Relaxed crystal structures

RbOH (I4/m), relaxed in r2SCAN:
{"group": "I4/m", "cell": {"a": 6.835, "c": 7.628}, "sites": [["Rb", "4e", 0, 0, 0.288], ["Rb", "4d", 0, 0.5, 0.25], ["O", "8h", 0.2558, 0.2019, 0], ["H", "8h", 0.1158, 0.2237, 0]]}

RbOH (P4mm), relaxed in r2SCAN:
{"group": "P4mm", "cell": {"a": 3.73, "c": 3.301}, "sites": [["Rb", "1a", 0, 0, 0], ["O", "1b", 0.5, 0.5, 0.3873], ["H", "1b", 0.5, 0.5, 0.6787]]}

RbOH (Pbcm), relaxed in r2SCAN:
{"group": "Pbcm", "cell": {"a": 3.755, "b": 7.17, "c": 7.396}, "sites": [["Rb", "4c", 0.1393, 0.25, 0], ["O", "4d", 0.6809, 0.4328, 0.25], ["H", "4d", 0.4728, 0.5115, 0.25]]}

RbOH (P212121), relaxed in r2SCAN:
{"group": "P2_12_12_1", "cell": {"a": 7.874, "b": 4.173, "c": 5.75}, "sites": [["Rb", "4a", 0.1786, 0.25, 0.3902], ["O", "4a", 0.0607, 0.2317, 0.9258], ["H", "4a", 0.0171, 0.3818, 0.8114]]}

RbOH (P31), relaxed in r2SCAN:
{"group": "P3_1", "cell": {"a": 5.204, "c": 5.921}, "sites": [["Rb", "3a", 0.3695, -0.0011, 0.53], ["O", "3a", 0.2591, -0.0201, -0.0011], ["H", "3a", 0.1883, 0.0654, 0.1107]]}

RbOH (Ima2), relaxed in r2SCAN:
{"group": "Ima2", "cell": {"a": 7.569, "b": 6.921, "c": 6.833}, "sites": [["Rb", "8c", 0.5223, 0.2357, 0], ["O", "4b", 0.25, -0.0076, 0.7043], ["O", "4b", 0.25, 0.4481, 0.7422], ["H", "4b", 0.25, 0.1296, 0.7311], ["H", "4b", 0.25, 0.4685, 0.8824]]}

RbOH (Cmcm), relaxed in r2SCAN:
{"group": "Cmcm", "cell": {"a": 4.462, "b": 6.036, "c": 7.406}, "sites": [["Rb", "4a", 0, 0, 0], ["O", "4c", 0, 0.3614, 0.25], ["H", "4c", 0, 0.521, 0.25]]}

RbOH (P4/nmm), relaxed in r2SCAN:
{"group": "P4/nmm", "origin": 1, "cell": {"a": 5.276, "c": 3.394}, "sites": [["Rb", "2a", 0, 0, 0], ["O", "2c", 0, 0.5, 0.3517], ["H", "2c", 0, 0.5, 0.6351]]}
